Relaxed point defects in Sr3YAlNb4SiO14 (P21)

Each is one defect in a periodic cell, named by the atoms that it adds and removes. Nearby atoms may have rearranged, and its site needn't be the most stable one. Unless it was free, the lattice is the bulk crystal's, which may come from another functional.

One interstitial H atom (Al4HNb16O56Si4Sr12Y4, charge +1), loosely relaxed in r2SCAN:
97
Lattice="0 -10.0495 0 -10.8422 0 0.0031 0.1916 0 -11.5971" pbc="T T T"
O -3.895 -6.384 -10.976
O -6.611 -1.4 -10.966
O -3.903 -1.331 -10.98
Nb -5.219 -8.072 -10.918
O -6.592 -6.359 -10.949
Nb -5.169 -3.04 -10.91
Y -2.201 -10.03 -10.768
O -1.296 -7.12 -10.798
Y -2.197 -5.011 -10.783
O -1.291 -2.099 -10.798
O -9.248 -7.546 -10.366
O -9.249 -2.538 -10.286
Sr -8.483 -0.018 -9.866
Al -0.039 -7.635 -9.761
Sr -8.5 -5.022 -9.817
Al -0.06 -2.617 -9.73
O -3.84 -8.962 -9.51
O -6.494 -8.905 -9.471
Nb -5.193 -5.571 -9.474
O -6.47 -3.883 -9.485
O -3.813 -3.938 -9.494
Nb -5.211 -0.549 -9.473
O -0.421 -9.353 -9.226
O -0.439 -4.329 -9.201
O -0.088 -6.751 -8.195
O -0.121 -1.719 -8.177
O -6.555 -6.394 -8.103
O -6.558 -1.374 -8.101
Nb -5.213 -8.089 -8.027
O -3.913 -6.417 -8.011
Nb -5.207 -3.061 -8.026
O -3.912 -1.384 -8.01
Si -0.078 -5.141 -7.77
Si -0.073 -0.104 -7.784
O -9.362 -9.841 -7.421
O -9.374 -4.808 -7.394
Sr -8.486 -7.434 -7.156
Sr -8.492 -2.414 -7.165
Sr -2.119 -7.421 -6.718
Sr -2.123 -2.409 -6.702
O -1.107 -9.859 -6.6
O -6.628 -8.921 -6.604
Nb -5.281 -5.564 -6.588
O -1.122 -4.883 -6.587
O -6.625 -3.897 -6.605
Nb -5.286 -0.54 -6.59
O -3.977 -8.927 -6.489
O -3.977 -3.9 -6.493
O -6.678 -6.413 -5.224
O -6.684 -1.396 -5.229
Nb -5.359 -8.079 -5.119
O -4.004 -6.408 -5.103
Nb -5.354 -3.054 -5.118
O -4.013 -1.377 -5.102
Sr -8.539 -9.947 -4.887
O -9.538 -7.364 -4.888
Sr -8.534 -4.917 -4.852
O -9.542 -2.347 -4.895
Sr -2.145 -9.999 -4.324
Sr -2.125 -5.009 -4.279
O -1.298 -2.385 -4.096
O -1.28 -7.451 -4.048
O -6.733 -8.921 -3.7
Si -10.557 -7.695 -3.701
Nb -5.417 -5.571 -3.685
O -6.706 -3.897 -3.688
Si -10.59 -2.687 -3.736
Nb -5.443 -0.554 -3.679
O -4.12 -8.919 -3.604
O -4.093 -3.885 -3.615
O -10.39 -9.307 -3.29
O -10.473 -4.3 -3.341
O -10.235 -6.88 -2.267
O -10.273 -1.927 -2.272
Nb -5.458 -8.084 -2.235
O -6.803 -6.397 -2.222
O -4.135 -6.404 -2.243
Nb -5.42 -3.049 -2.232
O -6.833 -1.433 -2.188
O -4.142 -1.351 -2.233
Al -10.59 -5.155 -1.772
Al -10.539 -0.205 -1.805
Sr -2.157 -7.536 -1.538
Sr -2.154 -2.492 -1.55
O -1.273 -9.959 -1.168
O -1.381 -4.945 -1.241
H -8.218 -9.741 -0.957
O -6.881 -8.866 -0.77
Y -8.363 -7.071 -0.751
Nb -5.414 -5.541 -0.797
Nb -5.469 -0.528 -0.798
O -9.132 -0.079 -0.75
O -4.069 -8.931 -0.731
O -9.268 -4.861 -0.693
O -6.707 -3.864 -0.74
O -4.017 -3.897 -0.724
Y -8.409 -2.524 -0.718

One interstitial H atom (Al4HNb16O56Si4Sr12Y4, charge -1), loosely relaxed in r2SCAN:
97
Lattice="0 -10.0495 0 -10.8422 0 0.0031 0.1916 0 -11.5971" pbc="T T T"
O -1.463 -2.624 -10.95
Nb -5.159 -8.099 -10.855
O -1.152 -6.897 -10.852
O -6.589 -6.441 -10.911
O -3.868 -6.376 -10.925
Nb -5.188 -3.077 -10.857
O -6.611 -1.425 -10.924
O -3.899 -1.384 -10.915
Y -2.146 -4.839 -10.803
Y -2.102 -0.171 -10.795
H 0 -0.809 -10.587
O -9.185 -2.573 -10.276
O -9.24 -7.534 -10.161
Sr -8.536 -0.012 -10.041
Sr -8.531 -5.033 -9.926
Al -0.07 -2.462 -9.896
Al -0.087 -7.548 -9.691
O -3.813 -9.01 -9.461
O -6.484 -8.938 -9.426
Nb -5.187 -5.606 -9.425
O -3.831 -3.961 -9.439
O -6.484 -3.922 -9.419
Nb -5.203 -0.574 -9.425
O -0.374 -4.24 -9.174
O -0.696 -9.121 -9.016
O -0.303 -1.643 -8.276
O -0.133 -6.661 -8.134
Nb -5.2 -8.121 -7.978
O -6.531 -6.428 -8.043
Nb -5.207 -3.093 -7.969
O -6.538 -1.403 -8.04
O -3.909 -1.416 -7.956
O -3.904 -6.441 -7.946
Si -0.054 -5.049 -7.76
Si -0.156 -0.063 -7.782
O -9.405 -9.873 -7.536
O -9.326 -4.805 -7.393
Sr -8.519 -7.492 -7.312
Sr -8.532 -2.422 -7.288
Sr -2.084 -7.478 -6.736
Sr -2.104 -2.398 -6.654
O -6.638 -8.943 -6.558
O -6.634 -3.907 -6.551
O -1.057 -9.907 -6.467
Nb -5.278 -5.585 -6.535
O -1.062 -4.764 -6.543
Nb -5.279 -0.567 -6.532
O -3.965 -8.953 -6.434
O -3.966 -3.92 -6.43
O -6.672 -6.438 -5.172
O -6.683 -1.408 -5.173
Nb -5.36 -8.1 -5.071
O -4.004 -6.429 -5.051
Nb -5.358 -3.069 -5.07
O -9.555 -7.395 -4.972
O -9.52 -2.291 -4.956
O -4.005 -1.396 -5.036
Sr -8.541 -9.93 -4.899
Sr -8.52 -4.929 -4.918
Sr -2.115 -5.019 -4.275
Sr -2.118 -9.989 -4.23
O -1.286 -7.399 -4.087
O -1.241 -2.358 -4.085
Si -10.565 -7.691 -3.76
Si -10.517 -2.626 -3.749
O -6.732 -8.946 -3.646
O -4.12 -8.944 -3.564
Nb -5.43 -5.608 -3.627
O -6.724 -3.927 -3.646
O -4.095 -3.907 -3.556
Nb -5.448 -0.58 -3.626
O -10.484 -9.304 -3.367
O -10.383 -4.235 -3.369
O -10.183 -6.868 -2.345
O -10.167 -1.828 -2.298
Nb -5.435 -8.111 -2.175
O -4.139 -6.428 -2.191
Nb -5.444 -3.085 -2.174
O -4.163 -1.391 -2.183
O -6.815 -6.477 -2.139
O -6.836 -1.458 -2.136
Al -10.566 -5.156 -1.836
Al -10.566 -0.106 -1.782
Sr -2.183 -2.587 -1.711
Sr -2.145 -7.505 -1.47
O -1.415 -4.996 -1.465
O -1.407 -0.022 -1.304
O -9.341 -9.532 -0.771
O -4.032 -8.968 -0.683
O -6.73 -8.891 -0.67
Y -8.425 -7.472 -0.725
Nb -5.436 -5.592 -0.738
O -9.349 -4.732 -0.704
O -6.735 -3.907 -0.68
O -4.052 -3.929 -0.693
Y -8.418 -2.569 -0.744
Nb -5.456 -0.558 -0.738

One interstitial H atom (Al4HNb16O56Si4Sr12Y4, atomic moments summing to 0.5 μB), loosely relaxed in r2SCAN:
97
Lattice="0 -10.0495 0 -10.8422 0 0.0031 0.1916 0 -11.5971" pbc="T T T"
O -3.888 -6.383 -10.95
O -3.898 -1.342 -10.955
Nb -5.212 -8.075 -10.884
O -6.577 -6.379 -10.927
Nb -5.162 -3.052 -10.877
O -6.587 -1.419 -10.933
Y -2.199 -10.042 -10.793
O -1.269 -7.078 -10.829
Y -2.196 -4.98 -10.82
O -1.288 -2.142 -10.823
O -9.21 -7.517 -10.279
O -9.233 -2.576 -10.253
Sr -8.48 -5.033 -9.856
Sr -8.46 -0.04 -9.864
Al -0.033 -7.629 -9.78
Al -0.056 -2.637 -9.744
O -3.825 -8.971 -9.486
O -6.464 -3.893 -9.454
O -3.8 -3.944 -9.468
O -6.485 -8.914 -9.437
Nb -5.182 -5.579 -9.443
Nb -5.199 -0.558 -9.446
O -0.424 -9.353 -9.257
O -0.447 -4.342 -9.215
O -0.123 -6.761 -8.2
O -0.142 -1.722 -8.204
O -6.543 -6.4 -8.077
O -6.551 -1.38 -8.075
Nb -5.203 -8.094 -8.002
O -3.905 -6.422 -7.978
Nb -5.203 -3.07 -8
O -3.909 -1.392 -7.978
Si -0.082 -5.151 -7.787
Si -0.082 -0.107 -7.814
O -9.369 -9.859 -7.447
O -9.373 -4.829 -7.421
Sr -8.501 -7.459 -7.241
Sr -8.502 -2.427 -7.201
Sr -2.107 -7.422 -6.708
Sr -2.113 -2.408 -6.704
O -1.122 -9.859 -6.638
O -6.627 -8.919 -6.58
Nb -5.28 -5.57 -6.562
O -1.117 -4.867 -6.601
O -6.63 -3.901 -6.579
Nb -5.286 -0.544 -6.56
O -3.97 -8.931 -6.455
O -3.971 -3.904 -6.46
O -6.677 -6.418 -5.197
O -6.684 -1.396 -5.201
Nb -5.358 -8.083 -5.086
O -4.004 -6.41 -5.077
Nb -5.358 -3.056 -5.091
O -4.014 -1.381 -5.074
O -9.555 -7.372 -4.992
O -9.549 -2.287 -4.951
Sr -8.542 -9.925 -4.89
Sr -8.542 -4.924 -4.861
Sr -2.13 -9.979 -4.339
Sr -2.12 -4.975 -4.298
O -1.308 -2.347 -4.158
O -1.304 -7.407 -4.14
Si -10.578 -7.665 -3.792
Si -10.591 -2.591 -3.773
O -6.73 -8.929 -3.675
Nb -5.417 -5.58 -3.659
O -6.714 -3.906 -3.664
Nb -5.442 -0.561 -3.653
O -4.114 -8.927 -3.576
O -4.093 -3.89 -3.593
O -10.484 -9.284 -3.39
O -10.466 -4.199 -3.371
O -10.241 -6.755 -2.434
O -10.291 -1.805 -2.334
Nb -5.458 -8.093 -2.203
O -6.801 -6.414 -2.197
O -4.134 -6.416 -2.214
Nb -5.416 -3.066 -2.204
O -6.819 -1.454 -2.165
O -4.146 -1.362 -2.206
Al -10.599 -5.098 -1.836
Al -10.485 -0.025 -1.759
Sr -2.118 -7.545 -1.566
Sr -2.117 -2.46 -1.588
O -1.394 -4.919 -1.298
O -1.303 -9.983 -1.184
H -8.286 -9.854 -0.891
Y -8.45 -7.129 -0.795
Nb -5.42 -5.557 -0.773
Nb -5.471 -0.531 -0.772
O -6.858 -8.872 -0.721
O -4.058 -8.934 -0.703
O -9.311 -4.835 -0.714
O -6.703 -3.877 -0.705
O -4.012 -3.901 -0.702
Y -8.437 -2.565 -0.741
O -9.078 -0.345 -0.67
